Relaxed structures from a DFT study of Al(CH3)BrCl adsorbed on Al-terminated Al3Ti(110)

They can include metastable forms and reference structures, such as a clean host or a free molecule. Learned potentials proposed many of the starting structures, and made any amorphous part.

A slab (Al67BrCClH3Ti18), relaxed in rev-vdW-DF2 with the first 48 atoms held:
91
Lattice="10.842 0 0 -2.7105 12.9145 0 0 0 25" pbc="T T F"
Al 1.355 2.152 6
Al 4.066 2.152 6
Al 6.776 2.152 6
Al 9.487 2.152 6
Al -1.355 6.457 6
Al 1.355 6.457 6
Al 4.066 6.457 6
Al 6.776 6.457 6
Al -1.355 10.762 6
Al 1.355 10.762 6
Al 4.066 10.762 6
Al 6.776 10.762 6
Al 0 0 7.355
Ti 2.711 0 7.355
Al 5.421 0 7.355
Ti 8.132 0 7.355
Ti 0 4.305 7.355
Al 2.71 4.305 7.355
Ti 5.421 4.305 7.355
Al 8.132 4.305 7.355
Al 0 8.61 7.355
Ti 2.711 8.61 7.355
Al 5.421 8.61 7.355
Ti 8.131 8.61 7.355
Al 1.355 2.152 8.71
Al 4.066 2.152 8.71
Al 6.776 2.152 8.71
Al 9.487 2.152 8.71
Al -1.355 6.457 8.71
Al 1.355 6.457 8.71
Al 4.066 6.457 8.71
Al 6.776 6.457 8.71
Al -1.355 10.762 8.71
Al 1.355 10.762 8.71
Al 4.066 10.762 8.71
Al 6.776 10.762 8.71
Ti 0 0 10.066
Al 2.711 0 10.066
Ti 5.421 0 10.066
Al 8.132 0 10.066
Al 0 4.305 10.066
Ti 2.71 4.305 10.066
Al 5.421 4.305 10.066
Ti 8.132 4.305 10.066
Ti 0 8.61 10.066
Al 2.711 8.61 10.066
Ti 5.421 8.61 10.066
Al 8.131 8.61 10.066
Al 1.358 2.149 11.41
Al 4.07 2.15 11.41
Al 6.781 2.157 11.407
Al 9.491 2.152 11.41
Al 1.352 6.458 11.382
Al 4.064 6.456 11.406
Al 6.774 6.459 11.375
Al 9.48 6.464 11.429
Al -1.362 10.756 11.429
Al 1.352 10.759 11.382
Al 4.064 10.764 11.406
Al 6.774 10.762 11.377
Ti 8.132 0.005 12.779
Ti 0.009 4.312 12.781
Ti 5.422 4.304 12.777
Ti 2.701 8.61 12.771
Ti 8.103 8.608 12.816
Ti 0.011 12.902 12.777
Al 5.387 8.609 12.922
Al 5.428 0.015 12.96
Al 2.717 4.285 12.963
Al 8.142 4.333 12.984
Al -0.013 8.609 12.964
Al -2.701 12.888 12.985
Al 1.382 6.444 14.019
Al 6.728 6.452 13.983
Al 1.379 10.77 14.019
Al 6.731 10.765 13.991
Al 1.358 2.142 14.066
Al 4.065 2.146 14.066
Al 6.783 2.154 14.061
Al 9.497 2.163 14.065
Al 4.056 6.456 14.058
Al 4.057 10.761 14.058
Al -1.332 6.455 14.183
Al -1.338 10.764 14.182
Al 7.997 8.585 15.614
Cl -1.418 6.827 16.489
Br -1.393 10.494 16.666
H 5.953 7.638 16.912
H 5.911 9.415 16.927
C 6.58 8.541 16.992
H 7.042 8.543 17.992

A slab (Al67BrCClH3Ti18), relaxed in rev-vdW-DF2 with the first 48 atoms held:
91
Lattice="10.842 0 0 -2.7105 12.9145 0 0 0 25" pbc="T T F"
Al 1.355 2.152 6
Al 4.066 2.152 6
Al 6.776 2.152 6
Al 9.487 2.152 6
Al -1.355 6.457 6
Al 1.355 6.457 6
Al 4.066 6.457 6
Al 6.776 6.457 6
Al -1.355 10.762 6
Al 1.355 10.762 6
Al 4.066 10.762 6
Al 6.776 10.762 6
Al 0 0 7.355
Ti 2.711 0 7.355
Al 5.421 0 7.355
Ti 8.132 0 7.355
Ti 0 4.305 7.355
Al 2.71 4.305 7.355
Ti 5.421 4.305 7.355
Al 8.132 4.305 7.355
Al 0 8.61 7.355
Ti 2.711 8.61 7.355
Al 5.421 8.61 7.355
Ti 8.131 8.61 7.355
Al 1.355 2.152 8.71
Al 4.066 2.152 8.71
Al 6.776 2.152 8.71
Al 9.487 2.152 8.71
Al -1.355 6.457 8.71
Al 1.355 6.457 8.71
Al 4.066 6.457 8.71
Al 6.776 6.457 8.71
Al -1.355 10.762 8.71
Al 1.355 10.762 8.71
Al 4.066 10.762 8.71
Al 6.776 10.762 8.71
Ti 0 0 10.066
Al 2.711 0 10.066
Ti 5.421 0 10.066
Al 8.132 0 10.066
Al 0 4.305 10.066
Ti 2.71 4.305 10.066
Al 5.421 4.305 10.066
Ti 8.132 4.305 10.066
Ti 0 8.61 10.066
Al 2.711 8.61 10.066
Ti 5.421 8.61 10.066
Al 8.131 8.61 10.066
Al 1.356 2.142 11.425
Al 4.069 2.148 11.397
Al 6.78 2.157 11.386
Al 9.487 2.154 11.37
Al -1.356 6.464 11.412
Al 1.353 6.457 11.413
Al 4.063 6.454 11.412
Al 6.772 6.461 11.412
Al -1.353 10.763 11.418
Al 1.356 10.76 11.379
Al 4.066 10.76 11.406
Al 6.776 10.761 11.393
Ti 2.718 0 12.77
Ti 8.137 0.003 12.764
Ti -0.008 4.297 12.783
Ti 5.421 4.294 12.785
Ti 2.709 8.614 12.785
Ti 8.124 8.626 12.791
Al 0.003 0.003 12.937
Al 5.441 0.024 12.9
Al 2.708 4.263 13.034
Al 8.126 4.339 12.953
Al -0.003 8.643 13.003
Al 5.413 8.603 12.966
Al 6.793 2.158 14.028
Al 9.446 2.169 13.987
Al 1.382 10.808 13.999
Al 6.755 10.761 14.035
Al 4.115 2.123 14.094
Al -1.354 6.465 14.067
Al 1.349 6.453 14.064
Al 4.06 6.455 14.065
Al 6.771 6.461 14.07
Al 4.066 10.777 14.06
Al 1.301 2.168 14.178
Al -1.374 10.765 14.151
Al 2.444 0.216 15.457
C 1.103 1.659 16.364
H 0.059 1.322 16.453
H 1.126 2.759 16.47
Cl -1.149 11.327 16.584
Br 4.374 1.024 16.708
H 1.625 1.33 17.283

A slab (Al67BrCClH3Ti18), relaxed in rev-vdW-DF2 with the first 48 atoms held:
91
Lattice="10.842 0 0 -2.7105 12.9145 0 0 0 25" pbc="T T F"
Al 1.355 2.152 6
Al 4.066 2.152 6
Al 6.776 2.152 6
Al 9.487 2.152 6
Al -1.355 6.457 6
Al 1.355 6.457 6
Al 4.066 6.457 6
Al 6.776 6.457 6
Al -1.355 10.762 6
Al 1.355 10.762 6
Al 4.066 10.762 6
Al 6.776 10.762 6
Al 0 0 7.355
Ti 2.711 0 7.355
Al 5.421 0 7.355
Ti 8.132 0 7.355
Ti 0 4.305 7.355
Al 2.71 4.305 7.355
Ti 5.421 4.305 7.355
Al 8.132 4.305 7.355
Al 0 8.61 7.355
Ti 2.711 8.61 7.355
Al 5.421 8.61 7.355
Ti 8.131 8.61 7.355
Al 1.355 2.152 8.71
Al 4.066 2.152 8.71
Al 6.776 2.152 8.71
Al 9.487 2.152 8.71
Al -1.355 6.457 8.71
Al 1.355 6.457 8.71
Al 4.066 6.457 8.71
Al 6.776 6.457 8.71
Al -1.355 10.762 8.71
Al 1.355 10.762 8.71
Al 4.066 10.762 8.71
Al 6.776 10.762 8.71
Ti 0 0 10.066
Al 2.711 0 10.066
Ti 5.421 0 10.066
Al 8.132 0 10.066
Al 0 4.305 10.066
Ti 2.71 4.305 10.066
Al 5.421 4.305 10.066
Ti 8.132 4.305 10.066
Ti 0 8.61 10.066
Al 2.711 8.61 10.066
Ti 5.421 8.61 10.066
Al 8.131 8.61 10.066
Al 1.354 2.153 11.374
Al 4.067 2.163 11.418
Al 6.776 2.164 11.409
Al 9.489 2.154 11.369
Al 1.357 6.457 11.409
Al 4.067 6.456 11.388
Al 6.775 6.457 11.391
Al 9.485 6.456 11.411
Al -1.353 10.758 11.41
Al 1.354 10.765 11.41
Al 4.065 10.764 11.41
Al 6.773 10.757 11.409
Ti 2.702 0.007 12.769
Ti 8.138 0.005 12.764
Ti 0.001 4.3 12.768
Ti 5.424 4.297 12.83
Ti 2.709 8.611 12.788
Ti 8.133 8.604 12.787
Al 2.702 4.274 12.94
Al 8.145 4.28 12.931
Al 8.129 12.877 12.95
Al 5.419 0.045 13.011
Al 0.001 8.612 12.975
Al 5.421 8.608 12.98
Al 1.32 2.134 14.004
Al 9.515 2.141 14.004
Al 4.045 6.454 14.012
Al 6.8 6.454 14.015
Al 6.822 2.146 14.134
Al -1.348 6.446 14.066
Al 1.35 6.449 14.063
Al -1.35 10.767 14.067
Al 1.353 10.777 14.062
Al 4.068 10.777 14.064
Al 6.769 10.767 14.066
Al 4.012 2.139 14.158
Al 5.426 4.206 15.65
Cl 3.781 2.63 16.446
Br 7.258 2.595 16.589
C 5.391 5.502 17.142
H 4.502 6.154 17.095
H 6.278 6.157 17.136
H 5.37 4.97 18.107
